Relaxed structures: Al0.5625Ga0.4375Sb/In0.8125Al0.1875As0.6875Sb0.3125 on Al0.5625Ga0.4375Sb(001)

Each layer is strained to the substrate's lattice, and an alloy is one quasirandom cell.

Bulk In0.8125Al0.1875As0.6875Sb0.3125, strained in its (001) plane (3 Al, 11 As, 13 In and 5 Sb atoms), relaxed in r2SCAN+rVV10:
32
Lattice="8.6833 0 0 0 8.6833 0 0 0 12.2866" pbc="T T T"
Al 4.497 4.278 0.794
In 4.378 0.05 0.851
In 8.53 4.388 0.882
In 8.652 8.641 0.95
Sb 2.27 4.331 2.263
As 2.193 0.007 2.37
As 6.385 4.434 2.396
As 6.489 8.592 2.473
In 6.493 2.198 3.838
Al 6.477 6.492 3.829
In 2.174 2.111 3.949
In 2.19 6.569 3.913
As 4.469 6.503 5.279
As 8.548 6.493 5.257
As 4.381 2.176 5.396
As 8.63 2.181 5.376
In 4.471 8.645 6.8
In 8.543 8.655 6.822
In 4.382 4.377 6.86
In 8.64 4.362 6.877
As 2.186 4.33 8.334
Sb 2.19 0.018 8.369
As 6.497 4.42 8.453
As 6.482 8.608 8.471
Al 6.485 6.514 9.797
In 6.43 2.174 9.915
In 2.196 6.406 9.925
In 2.299 2.285 10.016
Sb 8.559 6.527 11.425
Sb 4.47 6.428 11.516
Sb 8.665 2.162 11.555
As 4.413 2.263 11.636

A superlattice of the two layers (18 Al, 18 As, 11 Ga, 19 In and 30 Sb atoms), relaxed in r2SCAN:
96
Lattice="8.6833 0 0 0 8.6833 0 0 0 36.8642" pbc="T T T"
Al 8.655 4.367 0.685
Al 8.636 8.65 0.708
Ga 4.36 4.358 0.766
Al 4.375 8.661 0.763
Sb 2.152 4.367 2.234
Sb 2.151 8.648 2.239
Sb 6.523 4.34 2.29
Sb 6.52 8.677 2.324
Al 2.162 2.17 3.765
Ga 6.517 2.179 3.826
Ga 2.162 6.503 3.804
Ga 6.512 6.497 3.83
Sb 0.004 2.18 5.35
Sb 4.335 2.178 5.335
Sb 4.332 6.502 5.343
Sb 0.002 6.5 5.353
Al 4.342 -0.001 6.884
Ga 0 4.342 6.89
Ga 4.34 4.341 6.883
Al 8.682 8.682 6.892
Sb 2.174 0 8.436
Sb 2.17 4.34 8.421
Sb 6.513 4.344 8.427
Sb 6.509 8.674 8.442
Al 2.17 2.177 9.977
Al 6.515 2.171 9.986
Al 2.17 6.505 9.975
Ga 6.512 6.502 9.98
Sb 0.006 2.168 11.538
Sb 4.339 2.184 11.527
Sb 4.345 6.499 11.524
Sb 8.68 6.515 11.529
Al 4.332 0.001 13.06
Al 0.003 4.344 13.08
Ga 4.346 4.343 13.077
Al 0.015 8.681 13.1
Sb 6.493 0.007 14.601
Sb 2.185 4.335 14.625
Sb 6.505 4.34 14.619
Sb 2.197 0.002 14.659
Ga 6.494 2.16 16.148
Ga 6.49 6.529 16.13
Al 2.203 2.184 16.223
Ga 2.203 6.494 16.17
Sb 8.671 6.542 17.618
Sb 8.646 2.145 17.673
Sb 4.367 6.456 17.716
Sb 4.396 2.238 17.77
In 8.561 4.369 19.334
Al 4.479 4.372 19.362
In 4.369 8.663 19.448
In 8.659 8.659 19.443
Sb 2.251 4.332 20.819
As 2.167 0.009 20.935
As 6.427 4.461 20.9
As 6.517 8.58 21.012
In 6.496 2.207 22.366
Al 6.503 6.493 22.387
In 2.174 2.114 22.515
In 2.165 6.569 22.478
As 4.471 6.502 23.826
As 8.623 2.187 23.941
As 8.545 6.493 23.853
As 4.393 2.181 23.952
In 4.387 4.382 25.432
In 4.471 8.643 25.367
In 8.543 8.664 25.408
In 8.637 4.359 25.467
As 2.191 4.33 26.923
Sb 2.195 0.021 26.964
As 6.493 4.421 27.046
As 6.477 8.611 27.059
Al 6.485 6.517 28.394
In 6.431 2.175 28.522
In 2.196 6.403 28.53
In 2.301 2.292 28.622
Sb 8.552 6.522 30.038
Sb 4.477 6.423 30.126
Sb 8.663 2.167 30.177
As 4.416 2.267 30.252
Al 4.505 4.278 31.709
In 4.376 0.048 31.751
In 8.508 4.391 31.807
In 8.647 8.635 31.86
Sb 2.271 4.341 33.165
As 2.195 8.68 33.276
As 6.371 4.425 33.355
As 6.478 8.589 33.391
In 2.181 2.114 34.838
In 6.481 2.17 34.805
Al 6.457 6.508 34.78
In 2.209 6.566 34.837
As 8.558 6.511 36.195
As 8.663 2.163 36.324
As 4.454 6.524 36.287
As 4.344 2.155 36.372
